Relaxed structures from a DFT study of Te on P's site at the intrinsic stacking fault on (111) in GaP (F-43m)

They can include metastable forms, forms that only their symmetry keeps from distorting, and reference structures, such as a clean host or a free molecule. Many lattices were held, and may come from another functional. Learned potentials proposed many of the starting structures, and made any amorphous part.

A periodic cell with the fault and a point defect at one site (96 Ga, 95 P and 1 Te atoms, charge +1), relaxed in r2SCAN:
192
Lattice="11.5961 -6.695 0 0 13.3901 0 0 0 25.2799" pbc="T T T"
P 5.794 -3.346 2.34
P 9.663 -3.348 2.343
P 0 -0.001 2.346
P 3.867 0 2.343
P 7.731 -0.001 2.347
P 1.934 3.348 2.343
P 5.803 3.35 2.34
P 9.664 3.346 2.343
P 0 6.689 2.341
P 3.866 6.695 2.347
P 7.73 6.694 2.343
P 1.933 10.041 2.343
Ga 7.726 -4.461 3.116
Ga 1.935 -1.117 3.124
Ga 5.798 -1.116 3.128
Ga 9.664 -1.117 3.128
Ga 0.001 2.233 3.124
Ga 3.871 2.234 3.116
Ga 7.732 2.231 3.129
Ga 1.934 5.578 3.129
Ga 5.799 5.579 3.128
Ga 9.662 5.578 3.123
Ga 0.001 8.92 3.116
Ga 3.865 8.926 3.128
P 7.718 -4.456 5.482
P 1.935 -1.118 5.493
P 5.797 -1.115 5.499
P 9.664 -1.119 5.499
P 0.001 2.233 5.493
P 3.88 2.239 5.482
P 7.734 2.232 5.499
P 1.934 5.576 5.499
P 5.8 5.58 5.499
P 9.662 5.577 5.493
P 0.001 8.91 5.483
P 3.863 8.927 5.499
Ga 9.647 -5.57 6.244
Ga 1.95 1.125 6.244
Ga 0.001 11.138 6.244
Ga 3.867 -2.232 6.282
Ga 7.729 -2.23 6.28
Ga 5.802 1.116 6.28
Ga 9.664 1.112 6.28
Ga 0.001 4.463 6.282
Ga 3.869 4.465 6.28
Ga 7.731 4.462 6.282
Ga 1.934 7.807 6.28
Ga 5.796 7.811 6.28
P 9.629 -5.56 8.615
P 1.968 1.135 8.616
P 0.001 11.117 8.616
P 3.867 -2.233 8.656
P 7.726 -2.232 8.651
P 5.802 1.119 8.651
P 9.666 1.11 8.651
P 0 4.464 8.656
P 3.871 4.463 8.651
P 7.73 4.462 8.656
P 1.931 7.806 8.651
P 5.795 7.814 8.651
Ga 0.001 -0.001 9.165
Ga 9.661 -3.336 9.44
Ga 3.878 -0.004 9.44
Ga 7.732 -0.001 9.443
Ga 9.655 3.338 9.44
Ga 1.937 3.359 9.44
Ga 3.866 6.694 9.443
Ga 7.719 6.691 9.44
Ga 1.942 10.033 9.44
Ga 5.799 -3.348 9.453
Ga 5.799 3.347 9.453
Ga 0.001 6.694 9.453
P 5.793 -3.345 11.833
P 9.644 -3.301 11.826
Te 0 -0.001 11.82
P 3.916 -0.008 11.825
P 7.73 -0.001 11.822
P 9.632 3.306 11.826
P 1.952 3.394 11.825
P 5.804 3.35 11.833
P 0 6.688 11.834
P 3.865 6.694 11.822
P 7.68 6.688 11.825
P 1.964 10.001 11.826
Ga 7.706 -2.209 12.64
Ga 5.831 1.125 12.64
Ga 9.655 1.081 12.641
Ga 3.89 4.486 12.64
Ga 1.941 7.776 12.641
Ga 5.765 7.819 12.64
Ga 9.439 -5.451 12.722
Ga 3.869 -2.234 12.655
Ga 2.157 1.244 12.722
Ga 0 4.466 12.655
Ga 7.727 4.461 12.655
Ga 0 10.898 12.722
P 3.864 -2.231 15.023
P 7.726 -2.228 15.014
P 5.805 1.118 15.014
P 9.662 1.109 15.014
P 0 4.462 15.023
P 3.871 4.467 15.014
P 7.732 4.464 15.023
P 1.934 7.804 15.014
P 5.792 7.813 15.014
P 9.639 -5.566 15.055
P 1.957 1.129 15.055
P 0 11.13 15.055
Ga 5.799 -3.348 15.814
Ga 9.657 -3.326 15.83
Ga 0 0 15.789
Ga 3.888 -0.005 15.83
Ga 7.731 -0.001 15.815
Ga 5.797 3.347 15.814
Ga 9.648 3.33 15.83
Ga 1.94 3.369 15.83
Ga 0 6.696 15.814
Ga 3.865 6.695 15.815
Ga 7.708 6.69 15.83
Ga 1.949 10.026 15.83
P 5.799 -3.348 18.173
P 9.662 -3.341 18.183
P 0 0 18.154
P 3.872 -0.001 18.183
P 7.731 0 18.174
P 5.798 3.347 18.173
P 9.66 3.343 18.183
P 1.935 3.354 18.183
P 0 6.696 18.173
P 3.866 6.695 18.174
P 7.725 6.694 18.183
P 1.937 10.038 18.183
Ga 7.729 -4.462 18.966
Ga 1.934 -1.116 18.957
Ga 5.803 -1.118 18.968
Ga 9.664 -1.11 18.968
Ga 0 2.233 18.957
Ga 3.868 2.233 18.966
Ga 7.726 2.229 18.968
Ga 1.933 5.585 18.968
Ga 5.794 5.577 18.968
Ga 9.664 5.579 18.957
Ga 0 8.925 18.966
Ga 3.871 8.924 18.968
P 7.731 -4.463 21.327
P 1.931 -1.114 21.319
P 5.801 -1.117 21.327
P 9.664 -1.114 21.327
P 0.001 2.23 21.319
P 3.866 2.232 21.327
P 7.73 2.231 21.327
P 1.933 5.582 21.327
P 5.797 5.579 21.327
P 9.666 5.581 21.319
P 0 8.927 21.327
P 3.868 8.926 21.327
Ga 9.665 -5.579 22.11
Ga 3.865 -2.23 22.107
Ga 7.733 -2.231 22.113
Ga 1.933 1.116 22.109
Ga 5.798 1.115 22.113
Ga 9.663 1.117 22.113
Ga 0.001 4.462 22.107
Ga 3.865 4.464 22.113
Ga 7.733 4.464 22.107
Ga 1.934 7.812 22.113
Ga 5.799 7.81 22.113
Ga 0.001 11.159 22.11
P 9.664 -5.58 24.474
P 3.864 -2.231 24.47
P 7.732 -2.232 24.476
P 1.933 1.115 24.474
P 5.799 1.115 24.476
P 9.664 1.116 24.476
P 0.001 4.461 24.47
P 3.866 4.463 24.476
P 7.733 4.464 24.47
P 1.934 7.811 24.476
P 5.798 7.81 24.476
P 0 11.158 24.474
Ga 5.796 -3.346 25.254
Ga 9.665 -3.348 25.257
Ga 0.001 0 25.259
Ga 3.866 -0.001 25.257
Ga 7.731 0 25.26
Ga 1.933 3.347 25.257
Ga 5.801 3.349 25.254
Ga 9.664 3.348 25.257
Ga 0.001 6.692 25.254
Ga 3.866 6.695 25.26
Ga 7.732 6.694 25.257
Ga 1.934 10.043 25.257

A periodic cell with the fault and a point defect at one site (96 Ga, 95 P and 1 Te atoms, charge +1), relaxed in r2SCAN:
192
Lattice="11.5961 -6.695 0 0 13.3901 0 0 0 25.2799" pbc="T T T"
P 5.799 -3.346 2.349
P 0.002 0.002 2.35
P 3.867 0.002 2.349
P 7.731 0.002 2.348
P 1.934 3.349 2.349
P 9.666 3.349 2.348
P 0.001 6.696 2.348
P 3.867 6.696 2.348
P 7.733 6.697 2.348
P 9.666 -3.346 2.353
P 5.799 3.349 2.353
P 1.934 10.045 2.353
Ga 7.731 -4.461 3.132
Ga 1.935 -1.113 3.135
Ga 5.8 -1.114 3.133
Ga 9.663 -1.113 3.132
Ga 0.003 2.233 3.135
Ga 3.866 2.233 3.134
Ga 7.734 2.234 3.132
Ga 1.934 5.581 3.133
Ga 5.801 5.582 3.132
Ga 9.665 5.581 3.133
Ga 0.001 8.927 3.132
Ga 3.867 8.927 3.132
P 7.729 -4.461 5.498
P 1.934 -1.115 5.501
P 5.799 -1.115 5.5
P 9.662 -1.113 5.498
P 0.001 2.233 5.501
P 3.867 2.233 5.501
P 7.735 2.235 5.498
P 1.934 5.581 5.5
P 5.802 5.582 5.498
P 9.665 5.58 5.5
P 0.001 8.924 5.498
P 3.867 8.924 5.498
Ga 9.66 -5.576 6.276
Ga 7.732 -2.23 6.283
Ga 11.594 -2.228 6.276
Ga 1.934 1.117 6.282
Ga 5.803 1.119 6.276
Ga 9.665 1.117 6.284
Ga 3.87 4.467 6.276
Ga 7.732 4.465 6.283
Ga 1.934 7.812 6.283
Ga 5.799 7.812 6.284
Ga 0.001 11.155 6.276
Ga 3.867 11.155 6.276
P 11.588 -2.225 8.643
P 5.808 1.119 8.643
P 3.874 4.47 8.643
P 9.654 7.815 8.643
P -0.001 11.148 8.643
P 3.867 11.148 8.643
P 7.732 -2.232 8.653
P 1.933 1.116 8.654
P 9.664 1.116 8.652
P 7.731 4.463 8.653
P 1.933 7.812 8.653
P 5.799 7.811 8.652
Ga 5.802 -3.349 9.44
Ga 9.664 -3.347 9.441
Ga 3.883 -0.01 9.405
Ga 7.735 -0.002 9.44
Ga 5.799 3.348 9.44
Ga 9.661 3.346 9.44
Ga 1.933 3.367 9.405
Ga 0.001 6.699 9.44
Ga 3.866 6.699 9.44
Ga 7.728 6.693 9.44
Ga 11.58 6.686 9.405
Ga 1.933 10.043 9.441
P 5.802 -3.351 11.823
P 9.662 -3.348 11.827
P 3.9 -0.021 11.789
P 7.734 -0.004 11.823
P 5.799 3.347 11.827
P 9.659 3.345 11.823
P 1.932 3.386 11.788
P 0 6.699 11.823
P 3.864 6.698 11.823
P 7.727 6.691 11.823
P 11.561 6.674 11.789
P 1.932 10.04 11.827
Ga 1.932 1.115 12.342
Ga 7.73 -2.232 12.624
Ga 11.587 -2.224 12.614
Ga 5.809 1.117 12.614
Ga 9.663 1.115 12.619
Ga 3.873 4.471 12.614
Ga 7.731 4.462 12.624
Ga 11.592 4.451 12.614
Ga 1.932 7.809 12.624
Ga 5.798 7.809 12.619
Ga 9.651 7.812 12.614
Ga 3.868 11.146 12.614
P 7.736 -2.236 15.003
P 11.565 -2.192 14.999
Te 1.932 1.114 14.999
P 5.848 1.12 14.999
P 9.662 1.114 14.998
P 11.575 4.415 14.999
P 3.895 4.503 14.999
P 7.724 4.458 15.003
P 1.932 7.816 15.003
P 5.797 7.809 14.998
P 9.612 7.815 14.999
P 3.885 11.11 14.999
Ga 9.659 -3.347 15.818
Ga 7.763 -0.013 15.809
Ga 11.589 0.033 15.809
Ga 5.801 3.348 15.818
Ga 9.636 3.323 15.809
Ga 3.871 6.728 15.809
Ga 7.697 6.682 15.809
Ga 1.932 10.036 15.818
Ga 5.824 10.018 15.809
Ga 4.089 -0.131 15.892
Ga 1.932 3.605 15.892
Ga 11.371 6.564 15.892
P 9.656 -3.345 18.173
P 3.884 -0.013 18.215
P 7.734 -0.003 18.172
P 11.595 0.003 18.172
P 9.659 3.344 18.171
P 1.932 3.369 18.215
P 5.804 3.35 18.173
P 3.865 6.698 18.171
P 7.726 6.692 18.172
P 11.576 6.682 18.215
P 1.932 10.034 18.173
P 5.801 10.039 18.172
Ga 11.579 -4.455 18.967
Ga 5.822 -1.132 18.994
Ga 9.665 -1.113 18.968
Ga 3.88 2.24 18.967
Ga 7.732 2.226 18.968
Ga 11.59 2.231 18.968
Ga 1.932 5.607 18.994
Ga 5.794 5.583 18.968
Ga 9.638 5.564 18.993
Ga 3.87 8.926 18.968
Ga 7.728 8.921 18.968
Ga 1.932 12.254 18.967
P 7.731 -4.465 21.328
P 1.932 -1.116 21.327
P 5.806 -1.121 21.345
P 9.665 -1.116 21.328
P -0.001 2.232 21.327
P 3.866 2.232 21.326
P 7.73 2.23 21.328
P 1.932 5.589 21.345
P 5.796 5.579 21.328
P 9.655 5.574 21.345
P -0.001 8.928 21.328
P 3.866 8.928 21.328
Ga 9.662 -5.579 22.119
Ga 7.739 -2.236 22.126
Ga 1.933 1.116 22.114
Ga 5.8 1.116 22.119
Ga 9.663 1.116 22.117
Ga -0.001 4.464 22.119
Ga 3.866 4.465 22.119
Ga 7.723 4.459 22.125
Ga 1.933 7.82 22.126
Ga 5.798 7.811 22.118
Ga -0.001 11.156 22.119
Ga 3.866 11.157 22.119
P 9.665 -5.578 24.48
P 3.866 -2.23 24.48
P 7.735 -2.233 24.484
P 1.933 1.117 24.476
P 5.798 1.118 24.48
P 9.664 1.117 24.478
P 0.001 4.464 24.48
P 3.867 4.464 24.48
P 7.729 4.463 24.484
P 1.934 7.816 24.484
P 5.799 7.812 24.478
P 0.002 11.16 24.48
Ga 5.799 -3.347 25.265
Ga 9.667 -3.348 25.27
Ga 0.001 0.001 25.266
Ga 3.866 0.001 25.265
Ga 7.732 0.001 25.264
Ga 1.934 3.348 25.265
Ga 5.798 3.348 25.27
Ga 9.665 3.348 25.265
Ga 0.001 6.696 25.265
Ga 3.867 6.696 25.264
Ga 7.732 6.696 25.265
Ga 1.934 10.046 25.27

A periodic cell with the fault and a point defect at one site (96 Ga, 95 P and 1 Te atoms, charge +1), relaxed in r2SCAN:
192
Lattice="11.5961 -6.695 0 0 13.3901 0 0 0 25.2799" pbc="T T T"
P 5.797 -3.348 2.342
P 9.65 -3.34 2.326
P 3.868 -0.001 2.338
P 7.731 0.001 2.342
P 9.664 3.347 2.342
P 1.933 3.35 2.338
P 5.812 3.355 2.326
P -0.001 6.694 2.342
P 3.866 6.695 2.342
P 7.731 6.696 2.342
P 11.593 6.693 2.337
P 1.933 10.027 2.326
Ga 7.729 -4.464 3.125
Ga 11.579 -4.454 3.089
Ga 5.8 -1.117 3.123
Ga 9.663 -1.115 3.124
Ga 3.883 2.242 3.09
Ga 7.733 2.231 3.125
Ga 1.933 5.582 3.123
Ga 5.799 5.581 3.125
Ga 9.661 5.578 3.123
Ga -0.001 8.925 3.124
Ga 3.866 8.925 3.124
Ga 1.933 12.254 3.089
P 7.73 -4.463 5.497
P 11.561 -4.443 5.461
P 5.808 -1.121 5.497
P 9.663 -1.116 5.497
P 7.732 2.232 5.497
P 3.901 2.252 5.462
P 1.933 5.59 5.497
P 5.799 5.58 5.497
P 9.655 5.574 5.496
P 0.001 8.926 5.497
P 3.866 8.926 5.497
P 1.933 12.234 5.461
Ga 1.933 1.116 6.005
Ga 3.883 -2.234 6.28
Ga 7.739 -2.236 6.294
Ga 5.81 1.103 6.28
Ga 9.664 1.116 6.284
Ga 0.007 4.48 6.28
Ga 3.86 4.48 6.28
Ga 7.724 4.459 6.294
Ga 11.579 4.46 6.28
Ga 1.933 7.82 6.294
Ga 5.798 7.811 6.284
Ga 9.652 7.798 6.28
Te 1.933 1.116 8.65
P 7.736 -2.234 8.662
P 11.564 -2.192 8.655
P 5.848 1.124 8.655
P 9.663 1.116 8.652
P 11.578 4.416 8.655
P 3.898 4.503 8.655
P 7.726 4.461 8.663
P 1.933 7.817 8.663
P 5.798 7.812 8.652
P 9.613 7.819 8.655
P 3.883 11.111 8.654
Ga 9.658 -3.344 9.482
Ga 4.088 -0.128 9.549
Ga 7.763 -0.008 9.467
Ga 11.588 0.033 9.467
Ga 9.64 3.324 9.467
Ga 5.804 3.351 9.482
Ga 1.933 3.606 9.55
Ga 11.373 6.567 9.549
Ga 3.875 6.728 9.467
Ga 7.698 6.687 9.467
Ga 1.933 10.037 9.482
Ga 5.822 10.02 9.467
P 5.803 -3.351 11.841
P 9.665 -3.348 11.85
P 7.737 -0.002 11.841
P 5.797 3.347 11.85
P 9.659 3.344 11.841
P -0.001 6.702 11.841
P 3.866 6.702 11.841
P 7.725 6.693 11.841
P 1.933 10.045 11.85
P 3.89 -0.014 11.882
P 1.933 3.376 11.882
P 11.572 6.682 11.882
Ga 7.73 -2.231 12.646
Ga 1.933 1.116 12.621
Ga 9.663 1.116 12.647
Ga 7.731 4.464 12.646
Ga 1.933 7.811 12.646
Ga 5.798 7.811 12.647
Ga 11.58 -2.215 12.663
Ga 5.82 1.122 12.663
Ga 11.59 4.442 12.663
Ga 3.881 4.48 12.663
Ga 9.641 7.817 12.663
Ga 3.872 11.137 12.663
P 9.658 -5.577 15.026
P 7.73 -2.23 15.017
P 11.592 -2.227 15.027
P 1.933 1.116 14.996
P 5.805 1.119 15.027
P 9.664 1.116 15.017
P 3.871 4.468 15.027
P 7.733 4.465 15.016
P 1.933 7.81 15.016
P 5.799 7.811 15.017
P -0.001 11.152 15.026
P 3.867 11.153 15.027
Ga 5.803 -3.35 15.813
Ga 9.66 -3.344 15.815
Ga 0 0 15.801
Ga 3.867 0.001 15.802
Ga 7.736 -0.001 15.813
Ga 1.934 3.348 15.802
Ga 9.661 3.345 15.813
Ga 5.804 3.351 15.815
Ga 0 6.7 15.813
Ga 3.867 6.7 15.813
Ga 7.727 6.694 15.813
Ga 1.933 10.038 15.815
P 5.8 -3.348 18.171
P 9.663 -3.347 18.173
P 0.003 0.001 18.163
P 3.864 0.001 18.163
P 7.733 0 18.171
P 1.933 3.345 18.163
P 5.8 3.348 18.173
P 9.663 3.346 18.171
P 0 6.697 18.171
P 3.866 6.697 18.171
P 7.73 6.695 18.171
P 1.933 10.041 18.173
Ga 7.731 -4.464 18.958
Ga 1.933 -1.115 18.953
Ga 5.797 -1.115 18.95
Ga 9.664 -1.115 18.958
Ga 0.001 2.232 18.953
Ga 3.865 2.232 18.953
Ga 7.731 2.231 18.958
Ga 1.933 5.578 18.95
Ga 5.798 5.58 18.958
Ga 9.665 5.58 18.95
Ga 0 8.927 18.958
Ga 3.867 8.927 18.958
P 7.731 -4.464 21.321
P 1.933 -1.115 21.317
P 5.797 -1.115 21.314
P 9.664 -1.115 21.321
P 0.001 2.231 21.317
P 3.865 2.232 21.317
P 7.731 2.232 21.321
P 1.933 5.577 21.314
P 5.798 5.58 21.321
P 9.665 5.58 21.314
P 0 8.926 21.321
P 3.866 8.926 21.321
Ga 9.664 -5.58 22.101
Ga 3.866 -2.231 22.101
Ga 7.729 -2.23 22.099
Ga 1.933 1.116 22.102
Ga 5.798 1.115 22.101
Ga 9.663 1.116 22.105
Ga 0.001 4.463 22.101
Ga 3.865 4.464 22.101
Ga 7.734 4.465 22.099
Ga 1.933 7.808 22.099
Ga 5.798 7.811 22.105
Ga 0 11.159 22.101
P 9.662 -5.58 24.467
P 3.865 -2.232 24.467
P 7.726 -2.229 24.464
P 1.933 1.116 24.469
P 5.799 1.115 24.467
P 9.663 1.115 24.471
P 0 4.463 24.467
P 3.865 4.464 24.467
P 7.735 4.466 24.465
P 1.933 7.806 24.464
P 5.798 7.81 24.471
P -0.001 11.157 24.467
Ga 9.658 -3.345 25.239
Ga 3.867 -0.001 25.248
Ga 1.933 3.349 25.248
Ga 5.803 3.35 25.24
Ga 1.933 10.037 25.239
Ga -0.001 13.389 25.247
Ga 5.797 -3.348 25.251
Ga 7.73 0 25.252
Ga 9.664 3.347 25.252
Ga 0 6.694 25.251
Ga 3.866 6.695 25.252
Ga 7.731 6.695 25.252

A periodic cell with the fault and a point defect at one site (96 Ga, 95 P and 1 Te atoms, charge +1), relaxed in r2SCAN:
192
Lattice="11.5961 -6.695 0 0 13.3901 0 0 0 25.2799" pbc="T T T"
Ga 5.808 -3.353 0.002
Ga 5.791 3.342 0.002
Ga 0.001 6.704 0.001
P 5.802 -3.35 2.361
P 9.664 -3.349 2.357
P 0.001 -0.001 2.353
P 3.866 0 2.357
P 7.731 -0.001 2.355
P 1.934 3.346 2.357
P 5.795 3.345 2.361
P 9.665 3.347 2.357
P 0 6.698 2.36
P 3.866 6.694 2.354
P 7.732 6.695 2.357
P 1.933 10.041 2.357
Ga 7.733 -4.465 3.147
Ga 1.933 -1.117 3.141
Ga 5.799 -1.116 3.141
Ga 9.664 -1.116 3.141
Ga 0.001 2.231 3.141
Ga 3.864 2.23 3.147
Ga 7.731 2.231 3.141
Ga 1.934 5.579 3.141
Ga 5.798 5.579 3.141
Ga 9.664 5.579 3.141
Ga 0.001 8.928 3.146
Ga 3.866 8.925 3.141
P 7.732 -4.464 5.509
P 1.933 -1.117 5.505
P 5.799 -1.116 5.504
P 9.663 -1.116 5.504
P 0 2.231 5.505
P 3.865 2.23 5.509
P 7.731 2.231 5.504
P 1.934 5.578 5.504
P 5.798 5.579 5.504
P 9.664 5.579 5.505
P 0 8.927 5.509
P 3.866 8.925 5.504
Ga 9.665 -5.58 6.291
Ga 3.867 -2.233 6.286
Ga 7.731 -2.231 6.289
Ga 1.932 1.114 6.29
Ga 5.799 1.115 6.289
Ga 9.663 1.115 6.289
Ga 0 4.463 6.286
Ga 3.866 4.464 6.289
Ga 7.731 4.462 6.287
Ga 1.934 7.809 6.288
Ga 5.798 7.81 6.289
Ga 0 11.159 6.29
P 9.663 -5.579 8.657
P 3.868 -2.233 8.651
P 7.73 -2.23 8.654
P 1.934 1.116 8.656
P 5.801 1.116 8.654
P 9.663 1.114 8.654
P 0 4.466 8.651
P 3.867 4.465 8.654
P 7.729 4.462 8.651
P 1.934 7.809 8.653
P 5.797 7.811 8.654
P 0.001 11.157 8.656
Ga 5.8 -3.348 9.443
Ga 9.664 -3.343 9.436
Ga 0.001 0 9.441
Ga 3.869 -0.002 9.436
Ga 7.731 0 9.445
Ga 5.797 3.347 9.443
Ga 9.661 3.345 9.436
Ga 1.933 3.351 9.436
Ga 0.001 6.697 9.443
Ga 3.866 6.695 9.445
Ga 7.728 6.693 9.436
Ga 1.937 10.04 9.436
P 5.8 -3.348 11.824
P 9.663 -3.337 11.815
P 0 0 11.825
P 3.875 -0.004 11.814
P 7.731 0.001 11.826
P 5.797 3.347 11.824
P 9.656 3.342 11.814
P 1.934 3.358 11.814
P 0 6.697 11.824
P 3.866 6.696 11.825
P 7.722 6.691 11.815
P 1.941 10.037 11.814
Ga 9.648 -5.57 12.581
Ga 3.867 -2.232 12.61
Ga 7.73 -2.23 12.615
Ga 1.949 1.125 12.58
Ga 5.8 1.116 12.615
Ga 9.663 1.114 12.615
Ga 0 4.466 12.61
Ga 3.867 4.465 12.615
Ga 7.729 4.462 12.61
Ga 1.934 7.809 12.615
Ga 5.796 7.812 12.615
Ga 0 11.14 12.581
P 9.628 -5.557 14.964
P 3.875 -2.236 14.993
P 7.731 -2.23 14.997
P 1.968 1.137 14.963
P 5.799 1.115 14.998
P 9.663 1.116 14.998
P 0.001 4.474 14.994
P 3.866 4.465 14.997
P 7.722 4.459 14.994
P 1.935 7.811 14.997
P 5.798 7.811 14.998
P 0.001 11.118 14.963
Ga 0 0.001 15.51
Ga 5.807 -3.351 15.793
Ga 9.671 -3.329 15.782
Ga 3.877 -0.014 15.782
Ga 7.732 0 15.788
Ga 5.79 3.343 15.793
Ga 9.646 3.346 15.782
Ga 1.926 3.365 15.782
Ga 0.001 6.705 15.793
Ga 3.866 6.695 15.788
Ga 7.72 6.681 15.783
Ga 1.951 10.041 15.782
P 5.803 -3.351 18.161
P 9.633 -3.307 18.156
Te 0 0 18.157
P 3.916 0.006 18.156
P 7.731 0 18.156
P 5.794 3.344 18.161
P 9.645 3.301 18.156
P 1.963 3.387 18.156
P 0 6.701 18.161
P 3.865 6.694 18.156
P 7.681 6.701 18.157
P 1.953 9.996 18.156
Ga 7.726 -4.46 18.973
Ga 2.156 -1.244 19.049
Ga 5.831 -1.127 18.964
Ga 9.657 -1.082 18.964
Ga 3.871 2.235 18.973
Ga 7.706 2.21 18.964
Ga 0 2.489 19.049
Ga 9.441 5.451 19.049
Ga 1.939 5.612 18.964
Ga 5.766 5.568 18.964
Ga 0 8.921 18.973
Ga 3.891 8.904 18.964
P 7.725 -4.46 21.33
P 5.803 -1.118 21.328
P 9.664 -1.112 21.328
P 3.873 2.235 21.329
P 7.728 2.229 21.328
P 1.933 5.583 21.328
P 5.795 5.577 21.328
P 0.001 8.919 21.33
P 3.87 8.924 21.328
P 1.953 -1.128 21.373
P 0.001 2.253 21.373
P 9.645 5.567 21.373
Ga 9.648 -5.57 22.125
Ga 7.735 -2.227 22.125
Ga 1.95 1.125 22.125
Ga 5.801 1.111 22.124
Ga 9.659 1.116 22.124
Ga 3.863 4.468 22.124
Ga 1.939 7.811 22.124
Ga 5.796 7.805 22.124
Ga 0.001 11.139 22.125
Ga 3.891 -2.246 22.151
Ga 7.706 4.449 22.151
Ga 0.001 4.492 22.151
P 9.664 -5.579 24.484
P 3.875 -2.237 24.502
P 7.734 -2.232 24.484
P 1.934 1.116 24.484
P 5.799 1.114 24.484
P 9.664 1.117 24.484
P 0.001 4.472 24.502
P 3.865 4.464 24.484
P 7.723 4.458 24.503
P 1.935 7.812 24.484
P 5.8 7.809 24.484
P 0.001 11.157 24.484
Ga 9.664 -3.346 25.276
Ga 0.001 -0.001 25.271
Ga 3.869 0 25.276
Ga 7.732 0 25.274
Ga 1.936 3.349 25.276
Ga 9.664 3.345 25.276
Ga 3.867 6.695 25.274
Ga 7.73 6.695 25.276
Ga 1.935 10.04 25.276
